Relaxed point defects in PrIO5 (C2/c)

Each is one defect in a periodic cell, named by the atoms that it adds and removes. Nearby atoms may have rearranged, and its site needn't be the most stable one. Unless it was free, the lattice is the bulk crystal's, which may come from another functional.

Pr in place of one I atom (I9O50Pr11, charge -4), loosely relaxed in r2SCAN:
70
Lattice="3.2911 6.6006 -6.9832 -4.5612 9.901 -0.0083 5.8312 6.6006 6.9999" pbc="T T T"
Pr 2.415 9.62 -5.153
O 2.569 7.183 -4.825
O 4.509 9.962 -4.091
O -0.145 13.037 -4.043
O 1.654 17.95 -3.737
O 1.97 4.807 -3.609
O 1.72 11.331 -3.609
I 6.202 9.896 -3.483
I 1.565 13.181 -3.479
I 1.706 6.631 -3.315
O 1.325 15.035 -3.268
O 1.342 8.432 -3.018
O -1.356 10.044 -2.919
O 3.277 13.354 -2.935
O 3.265 6.756 -2.372
Pr 5.412 13.507 -1.787
Pr 0.86 3.523 -1.661
O 5.516 9.413 -1.669
Pr 0.556 10.15 -1.684
Pr 0.87 16.78 -1.701
O 0.933 6.018 -1.569
O 1.055 12.713 -1.592
O 5.69 16.039 -1.645
O -1.487 6.924 -1.035
O 2.901 9.941 -0.951
O 3.086 16.685 -1.005
O -1.452 13.174 -0.877
O 7.096 13.439 -0.595
O 4.617 11.74 -0.279
O 0.183 15.054 -0.187
O 4.954 18.29 -0.192
O 0.263 2.314 0.045
I -0.064 6.584 0.031
O 0.437 8.371 -0.037
Pr -4.436 9.914 0.038
I 4.458 9.913 -0.041
I 4.615 16.498 -0.021
O -0.493 4.808 0.149
I 0.103 13.203 0.057
O 4.248 14.681 0.1
O 4.46 20.822 0.086
O 4.31 8.064 0.18
O -2.177 9.723 0.231
O 0.042 11.389 0.356
O 6.021 9.869 0.882
O 1.436 6.278 1.034
O 1.662 13.271 0.966
O 6.088 16.247 0.998
O -1.152 7.056 1.633
O 3.515 10.405 1.622
O 3.64 17.062 1.579
Pr 3.663 6.323 1.71
Pr 3.911 12.932 1.74
O -0.963 13.684 1.684
Pr 3.69 19.563 1.685
Pr -0.808 9.581 1.802
O 1.289 16.358 2.334
O 1.276 9.791 2.944
O 5.887 13.055 2.905
O 3.182 14.665 3.053
O 3.187 8.08 3.235
I 2.817 16.469 3.324
I 2.984 9.918 3.501
O 2.569 18.294 3.616
O 2.892 5.137 3.733
O 2.837 11.765 3.666
O 4.692 10.035 4.068
O 0.037 13.121 4.125
O 1.923 15.925 4.813
Pr 2.14 13.505 5.187

Pr in place of one I atom (I9O50Pr11, charge -3, atomic moments summing to 0.9 μB), loosely relaxed in r2SCAN:
70
Lattice="3.2911 6.6006 -6.9832 -4.5612 9.901 -0.0083 5.8312 6.6006 6.9999" pbc="T T T"
Pr 2.423 9.625 -5.167
O 2.554 7.174 -4.859
O 4.504 9.935 -4.086
O -0.141 13.051 -4.024
O 1.672 17.938 -3.724
O 1.953 4.808 -3.615
O 1.769 11.377 -3.642
I 6.196 9.887 -3.482
I 1.571 13.209 -3.486
I 1.701 6.635 -3.34
O 1.341 15.056 -3.277
O 1.358 8.44 -3.045
O -1.333 10.017 -2.883
O 3.284 13.397 -2.944
O 3.257 6.75 -2.392
Pr 5.343 13.485 -1.803
Pr 0.861 3.535 -1.669
O 5.531 9.41 -1.661
Pr 0.639 10.18 -1.736
O 5.661 15.993 -1.667
Pr 0.849 16.781 -1.691
O 0.904 6.053 -1.584
O 1.081 12.729 -1.602
O -1.535 6.918 -0.99
O 3.067 16.629 -0.984
O 2.928 9.945 -0.942
O -1.454 13.148 -0.897
O 7.139 13.403 -0.665
O 4.641 11.741 -0.265
O 0.176 15.035 -0.186
O 4.924 18.27 -0.209
O 0.328 8.441 -0.064
O 0.179 2.308 -0.007
I -0.065 6.617 0.019
Pr -4.482 9.914 0.006
I 4.482 9.906 -0.028
I 4.607 16.478 -0.016
I 0.085 13.187 0.05
O 4.281 14.644 0.106
O 4.507 20.828 0.108
O -0.44 4.836 0.183
O 4.327 8.061 0.194
O -2.31 9.949 0.343
O 0.016 11.352 0.325
O 6.044 9.872 0.891
O 1.454 6.402 1.011
O 1.635 13.225 0.971
O 6.105 16.243 0.966
O 3.527 10.382 1.636
O 3.665 17.039 1.598
Pr 3.688 6.309 1.718
O -1.153 7.109 1.658
O -0.988 13.667 1.673
Pr 3.708 19.554 1.694
Pr 3.891 12.913 1.757
Pr -0.747 9.588 1.851
O 1.302 16.356 2.369
O 1.288 9.785 2.926
O 5.881 13.065 2.884
O 3.187 14.651 3.056
O 3.157 8.05 3.252
I 2.844 16.456 3.345
I 2.993 9.89 3.51
O 2.603 18.282 3.632
O 2.868 5.133 3.735
O 2.838 11.727 3.687
O 4.697 9.99 4.074
O 0.035 13.135 4.109
O 1.967 15.903 4.841
Pr 2.119 13.478 5.181

I in place of one O atom (I11O49Pr10, charge +1), loosely relaxed in r2SCAN:
70
Lattice="3.2911 6.6006 -6.9832 -4.5612 9.901 -0.0083 5.8312 6.6006 6.9999" pbc="T T T"
Pr 2.624 9.709 -5.261
O 2.644 7.158 -5.229
O 4.751 9.89 -4.381
O 0.177 13.275 -4.435
O 1.808 4.693 -3.79
I 1.307 6.859 -3.658
O 1.796 11.367 -3.706
O 1.879 17.964 -3.693
O 1.22 8.714 -3.521
I 1.724 13.208 -3.491
O 1.649 15.075 -3.221
O -1.419 9.898 -2.465
O 3.174 13.15 -2.419
I -1.326 14.973 -2.29
O 0.222 6.236 -1.898
Pr 0.679 3.518 -1.788
O 5.318 9.404 -1.811
O 0.564 12.672 -1.804
O 5.223 15.981 -1.788
Pr 0.789 10.215 -1.743
Pr 5.385 13.452 -1.71
Pr 1.222 16.869 -1.643
O 2.906 9.903 -0.781
O 7.403 13.273 -0.645
O -0.126 15.041 -0.422
O 2.978 16.604 -0.427
O 0.131 1.848 -0.296
O -1.809 6.776 -0.306
O -1.769 12.87 -0.325
O 0.157 8.463 -0.2
O 4.679 11.706 -0.198
O 4.864 18.283 -0.172
I -0.028 6.617 -0.029
I 4.542 9.871 -0.011
I -0.024 13.111 0.045
O 4.429 8.009 0.138
I 4.715 16.454 0.1
O -0.164 4.768 0.166
O 4.397 21.267 0.209
O 4.464 14.632 0.254
O 0.206 11.326 0.409
O 1.719 6.492 0.463
O 1.673 13.505 0.491
O -2.89 9.85 0.579
O 6.417 16.324 0.631
O 6.199 9.783 0.726
Pr 3.73 6.358 1.732
Pr -0.887 9.58 1.693
Pr 3.516 12.872 1.66
Pr 3.77 19.467 1.69
O 3.732 10.347 1.757
O -0.443 7.06 1.95
O -0.508 13.725 1.876
O 4.109 16.947 1.924
O 5.698 13.22 2.358
O 1.428 16.454 2.475
O 1.234 9.811 2.672
O 3.013 8.019 3.273
O 3.084 14.615 3.305
I 2.83 9.87 3.486
I -1.55 13.222 3.516
I 2.924 16.472 3.507
O 2.845 5.167 3.716
O 2.701 11.727 3.681
O 2.782 18.332 3.673
O 4.438 9.92 4.311
O -0.011 13.225 4.456
O 1.844 16.002 5.103
Pr 2.177 13.481 5.293
I 5.798 6.612 6.973

I in place of one O atom (I11O49Pr10, charge +3), loosely relaxed in r2SCAN:
70
Lattice="3.2911 6.6006 -6.9832 -4.5612 9.901 -0.0083 5.8312 6.6006 6.9999" pbc="T T T"
Pr 2.402 9.597 -5.315
O 2.794 7.087 -5.137
O 4.456 9.891 -4.291
O -0.015 13.179 -4.071
O 1.834 11.438 -3.778
O 1.882 4.743 -3.735
O 1.604 17.958 -3.665
I 1.673 6.581 -3.554
I 6.067 9.921 -3.522
I 1.708 13.307 -3.545
O 1.432 8.445 -3.319
O 1.502 15.137 -3.248
O 3.383 13.361 -2.891
O 3.153 6.682 -2.514
O -1.407 9.894 -2.373
O 0.583 6.006 -2
Pr 0.784 10.352 -2.001
Pr 0.966 3.529 -1.758
O 5.169 16.028 -1.834
O 5.16 9.422 -1.748
O 1.09 12.762 -1.659
Pr 5.358 13.492 -1.698
Pr 0.776 16.745 -1.677
O -1.963 6.284 -0.88
O -1.493 13.129 -0.844
O 2.797 9.723 -0.621
O 7.364 13.246 -0.552
O 2.824 16.574 -0.524
O 0.102 1.844 -0.26
I -0.313 6.511 -0.276
O 4.491 11.706 -0.288
O 4.643 18.34 -0.17
O 0.165 14.997 -0.141
I 0.1 13.146 0.005
I 4.723 9.922 0.054
I 4.522 16.505 0.073
O -0.03 4.791 0.213
O 0.004 11.27 0.168
O 4.389 14.656 0.23
O 4.453 21.267 0.224
O 4.626 8.094 0.348
O -2.839 9.848 0.407
O 1.87 6.766 0.592
O 6.384 10.063 0.647
O 6.257 16.432 0.563
I 1.92 8.651 0.863
O 1.62 13.132 0.966
O -0.961 7.214 1.676
Pr -1.092 9.799 1.777
O 3.893 10.399 1.835
Pr 3.794 12.949 1.815
O -0.908 13.616 1.754
Pr 3.838 19.52 1.794
Pr 3.954 6.2 1.887
O 4.1 16.928 1.975
O 6.023 13.146 2.414
O 1.528 16.402 2.461
O 1.308 9.749 2.629
O 3.191 8.068 3.409
O 3.138 14.613 3.403
I 2.961 16.463 3.551
O 2.71 5.166 3.689
I 2.971 9.911 3.653
O 2.641 11.715 3.674
O 2.787 18.309 3.701
O -0.213 13.196 4.318
O 4.529 10.061 4.506
O 1.747 16.034 5.062
Pr 1.843 13.475 5.188
I 5.793 6.602 6.96

I in place of one O atom (I11O49Pr10, charge -1), loosely relaxed in r2SCAN:
70
Lattice="3.2911 6.6006 -6.9832 -4.5612 9.901 -0.0083 5.8312 6.6006 6.9999" pbc="T T T"
O 2.291 7.183 -5.429
Pr 2.554 9.665 -5.261
O 0.238 12.351 -4.74
O 4.701 9.678 -4.366
O 1.723 4.608 -3.697
I 1.362 6.782 -3.565
I 1.693 12.969 -3.587
O 2.15 11.189 -3.454
O 2.026 18.046 -3.533
O 1.295 8.645 -3.376
I -0.665 15.092 -3.369
O 1.324 15.551 -3.274
O -1.279 9.847 -2.691
O 3.303 13.342 -2.638
Pr 0.774 3.584 -1.759
O 5.225 9.473 -1.775
Pr 5.352 13.454 -1.751
O 5.306 15.963 -1.774
O 0.67 6.165 -1.732
O 0.483 12.627 -1.661
Pr 0.761 10.224 -1.64
Pr 1.137 16.964 -1.488
O 7.536 13.255 -0.958
O -1.685 6.733 -0.66
O 2.876 10.078 -0.63
O 2.996 16.3 -0.61
O -1.826 13.419 -0.52
O 0.18 1.847 -0.292
O 4.649 18.238 -0.298
O 0.166 8.482 -0.185
O 0.154 15.07 -0.176
O 4.79 11.75 -0.121
I 0.004 6.633 0.013
I 4.55 9.923 0.044
I -0.108 13.215 0.01
I 4.673 16.419 0.054
O -0.167 4.789 0.234
O 4.283 8.085 0.212
O 4.361 21.265 0.209
O -0.353 11.4 0.347
O 4.595 14.587 0.31
O 1.701 6.536 0.659
O 6.221 9.692 0.708
O 1.574 13.084 0.68
O 6.348 16.447 0.667
O -2.998 9.851 0.796
Pr 3.546 12.898 1.682
Pr 3.864 19.428 1.745
Pr 3.719 6.339 1.758
O -0.623 7.1 1.771
Pr -0.856 9.673 1.78
O 3.829 10.408 1.836
O 3.858 16.913 1.779
O -0.656 13.75 1.887
O 1.31 9.818 2.655
O 5.594 13.189 2.722
O 1.331 16.475 2.665
O 3.102 8.066 3.292
O 3.01 14.608 3.279
I 2.952 3.356 3.526
I 2.896 9.895 3.514
I 2.932 16.459 3.517
O 2.605 5.175 3.627
O 2.681 11.74 3.712
O 2.841 18.307 3.722
O 4.479 10.002 4.371
O -0.096 13.499 4.483
O 2.135 15.974 5.237
Pr 2.112 13.47 5.287
I 5.784 6.619 6.961

I in place of one O atom (I11O49Pr10, charge -3), loosely relaxed in r2SCAN:
70
Lattice="3.2911 6.6006 -6.9832 -4.5612 9.901 -0.0083 5.8312 6.6006 6.9999" pbc="T T T"
Pr 2.429 9.651 -5.176
O 4.554 9.72 -4.198
O 0.015 13.07 -4.13
O 1.856 17.945 -3.671
O 1.909 11.39 -3.637
O 1.889 4.559 -3.515
I 1.653 19.774 -3.488
I 1.68 13.224 -3.435
I 1.57 6.494 -3.309
O 1.498 8.569 -3.229
O 1.457 15.054 -3.24
O -1.097 10.105 -3.115
O 3.349 13.369 -2.745
O 3.334 6.674 -2.618
Pr 0.812 10.141 -1.759
Pr 5.519 13.448 -1.806
Pr 0.772 3.577 -1.698
O 5.459 9.406 -1.695
O 5.467 15.975 -1.74
Pr 0.776 16.78 -1.735
O 0.99 12.7 -1.643
O 1.228 6.114 -1.34
O 2.967 16.761 -1.029
O -1.502 6.67 -0.798
O 2.939 9.855 -0.784
O -1.536 13.265 -0.843
O 4.625 11.733 -0.278
O 4.726 18.428 -0.303
O 0.206 1.984 -0.127
O 0.244 8.444 -0.119
O 0.237 15.033 -0.143
I 4.488 16.603 -0.07
I 4.559 9.903 0.012
I 0.038 13.179 0.035
O 4.555 21.064 0.041
I 0.056 6.602 0.122
O 4.121 14.802 0.138
O -0.14 11.344 0.236
O -0.178 4.765 0.328
O 4.468 8.058 0.286
O -2.762 9.806 0.695
O 6.176 9.952 0.827
O 6.063 16.617 0.839
O 1.612 13.104 0.934
I 6.576 13.745 0.989
O 1.544 6.545 1.16
O 3.514 17.131 1.566
O 3.705 10.399 1.734
O -0.923 13.678 1.713
Pr 3.799 19.63 1.737
Pr 3.796 6.295 1.786
O -0.97 7.111 1.753
Pr -0.842 9.62 1.767
Pr 3.818 12.91 1.845
O 1.286 9.788 2.732
O 1.304 16.352 2.76
O 3.095 8.042 3.223
O 3.203 14.706 3.176
I 2.988 16.548 3.414
I 2.917 9.871 3.493
O 5.479 12.728 3.61
O 2.672 5.106 3.662
O 2.72 11.703 3.705
O 2.728 18.354 3.686
O 0.021 13.329 4.192
O 4.548 9.916 4.25
Pr 2.219 13.51 5.18
O 2.608 16.041 5.24
O 4.617 6.566 5.391
I 1.364 16.477 6.818

I in place of one O atom (I11O49Pr10, charge +2, atomic moments summing to 0.9 μB), loosely relaxed in r2SCAN:
70
Lattice="3.2911 6.6006 -6.9832 -4.5612 9.901 -0.0083 5.8312 6.6006 6.9999" pbc="T T T"
Pr 2.408 9.593 -5.331
O 2.817 7.086 -5.123
O 4.465 9.927 -4.345
O 0.033 13.145 -4.072
O 1.898 11.439 -3.78
O 1.878 4.739 -3.735
O 1.58 17.958 -3.717
I 1.648 6.582 -3.572
I 6.064 9.924 -3.544
I 1.755 13.3 -3.53
O 1.391 8.445 -3.372
O 1.515 15.125 -3.248
O 3.419 13.375 -2.86
O 3.111 6.689 -2.511
O -1.46 9.896 -2.355
O 0.507 6.013 -2.052
Pr 0.725 10.373 -2.06
Pr 0.93 3.536 -1.773
O 5.191 9.443 -1.821
O 5.157 16.03 -1.784
O 1.112 12.761 -1.668
Pr 5.401 13.507 -1.67
Pr 0.758 16.753 -1.705
O -1.487 13.164 -0.909
O -1.988 6.322 -0.802
O 2.502 9.542 -0.725
O 7.406 13.281 -0.519
O 2.807 16.582 -0.527
I -0.309 6.523 -0.276
O 0.177 1.838 -0.231
O 4.566 11.775 -0.234
O 0.187 14.999 -0.162
O 4.636 18.336 -0.152
I 0.083 13.155 -0.01
I 4.811 9.919 0.057
O -0.041 11.285 0.135
I 4.508 16.497 0.06
O -0.029 4.798 0.199
O 4.699 7.998 0.326
O 4.368 14.656 0.253
O 4.458 21.267 0.253
O 1.906 6.764 0.442
O -2.803 9.809 0.448
O 6.486 10.034 0.605
O 6.228 16.434 0.621
I 1.887 8.643 0.811
O 1.602 13.106 0.959
O -0.903 7.207 1.699
O -0.928 13.635 1.702
Pr 3.915 6.232 1.845
Pr -1.008 9.788 1.797
Pr 3.763 12.925 1.829
Pr 3.886 19.507 1.827
O 3.898 10.412 2.007
O 4.055 16.927 1.987
O 6.03 13.12 2.356
O 1.474 16.374 2.499
O 1.327 9.868 2.699
O 3.147 8.087 3.415
O 3.124 14.612 3.41
I 2.928 16.457 3.55
O 2.735 5.167 3.691
I 2.97 9.947 3.663
O 2.749 18.307 3.694
O 2.702 11.768 3.788
O -0.18 13.169 4.235
O 4.486 10.006 4.626
O 1.749 16.032 5.09
Pr 1.826 13.475 5.203
I 1.274 16.5 6.98

I in place of one Pr atom (I11O50Pr9, charge +2), loosely relaxed in r2SCAN:
70
Lattice="3.2911 6.6006 -6.9832 -4.5612 9.901 -0.0083 5.8312 6.6006 6.9999" pbc="T T T"
I 3.257 6.616 -6.918
I 2.315 9.93 -5.31
O 2.694 6.974 -5.086
O 4.518 9.89 -4.392
O 0.109 13.055 -4.432
O 1.888 11.173 -3.938
O 1.705 17.984 -3.711
O 1.831 4.725 -3.619
I 1.661 6.588 -3.518
I 6.108 9.935 -3.509
I 1.633 13.303 -3.521
O 1.42 8.412 -3.316
O 1.443 15.102 -3.285
O 3.234 13.166 -2.722
O -1.384 9.968 -2.595
O 3.132 6.657 -2.476
O 0.775 12.662 -1.921
O 5.219 9.444 -1.795
Pr 0.817 10.148 -1.814
Pr 0.817 3.517 -1.69
O 0.569 6.025 -1.68
Pr 5.407 13.466 -1.698
Pr 0.759 16.833 -1.731
O 5.423 16.002 -1.612
O -1.612 13.248 -0.784
O 2.845 10.027 -0.704
O 2.906 16.624 -0.725
O -1.747 6.608 -0.574
O 7.4 13.252 -0.568
O 0.165 8.474 -0.222
O 4.678 11.77 -0.172
O 0.146 15.064 -0.227
O 0.068 1.86 -0.135
O 4.884 18.311 -0.135
I -0.052 6.677 -0.006
I 4.505 9.929 0.002
I 0.007 13.227 0.007
I 4.519 16.526 0.03
O 4.321 8.088 0.212
O -0.093 11.382 0.182
O 4.415 21.257 0.228
O 4.49 14.721 0.327
O -0.328 4.545 0.399
O -2.872 9.845 0.602
O 6.171 9.82 0.712
O 1.69 13.181 0.658
O 1.542 6.367 0.763
O 6.47 16.343 0.961
Pr -0.831 9.741 1.733
Pr 3.73 6.35 1.753
O -0.733 7.207 1.798
O 3.731 10.41 1.797
Pr 3.731 12.929 1.804
O -0.76 13.714 1.76
O 3.922 17.014 1.801
Pr 3.679 19.559 1.759
O 1.363 16.438 2.533
O 5.896 13.053 2.655
O 1.259 9.818 2.831
O 3.087 8.066 3.348
O 3.053 14.645 3.342
I 2.928 9.92 3.523
I 2.862 16.495 3.544
O 2.711 5.191 3.676
O 2.732 11.766 3.731
O 2.711 18.351 3.681
O 4.538 10 4.326
O -0.138 13.267 4.322
O 1.858 16.042 5.145
Pr 1.988 13.503 5.224

I in place of one Pr atom (I11O50Pr9, charge +1, atomic moments summing to 0.9 μB), loosely relaxed in r2SCAN:
70
Lattice="3.2911 6.6006 -6.9832 -4.5612 9.901 -0.0083 5.8312 6.6006 6.9999" pbc="T T T"
I 3.265 6.641 -6.901
I 2.442 9.905 -5.256
O 2.682 7.019 -5.063
O 0.126 13.01 -4.455
O 4.6 9.863 -4.346
O 1.951 11.215 -3.854
O 1.787 17.97 -3.69
O 1.783 4.751 -3.637
I 1.62 6.608 -3.512
I 1.64 13.245 -3.518
O 1.433 8.447 -3.315
O 1.413 15.058 -3.321
O 3.218 13.207 -2.662
O -1.385 9.989 -2.563
O 3.081 6.65 -2.456
O 0.731 12.642 -1.916
O 5.289 9.432 -1.78
Pr 0.815 10.137 -1.787
O 5.331 16.012 -1.786
Pr 0.699 16.818 -1.786
Pr 0.782 3.527 -1.704
O 0.534 6.033 -1.721
Pr 5.415 13.477 -1.723
O -1.645 13.262 -0.767
O 2.876 10.009 -0.73
O 2.785 16.585 -0.742
O 7.412 13.327 -0.554
O -1.75 6.542 -0.529
O 0.111 8.437 -0.235
O 4.707 11.76 -0.193
O 0.15 15.045 -0.248
O 4.651 18.411 -0.176
O 0.096 1.913 -0.067
I -0.041 6.632 0.01
I 4.528 9.924 0.004
I -0.007 13.209 -0.015
I 4.405 16.525 -0.027
O 4.348 8.08 0.2
O -0.137 11.366 0.172
O 4.391 14.638 0.212
O 4.399 21.292 0.263
O -0.22 4.582 0.422
O 1.678 13.137 0.625
O 1.604 6.416 0.695
O 6.183 9.819 0.736
O -2.876 9.863 0.65
O 6.677 16.342 1.036
Pr 3.754 6.341 1.742
Pr -0.825 9.7 1.735
O -0.679 7.143 1.82
O 3.77 10.419 1.78
Pr 3.706 12.936 1.77
O -0.724 13.702 1.762
Pr 3.677 19.557 1.776
O 3.806 17.011 1.867
O 5.868 13.114 2.639
O 1.305 16.442 2.642
O 1.292 9.839 2.662
O 3.071 8.057 3.28
O 3.061 14.667 3.351
I 2.9 3.326 3.497
I 2.9 9.909 3.496
I 2.874 16.521 3.545
O 2.762 5.181 3.688
O 2.724 11.76 3.718
O 2.699 18.374 3.726
O 4.512 9.975 4.318
O -0.062 13.279 4.327
O 1.89 16.064 5.209
Pr 2.042 13.515 5.265
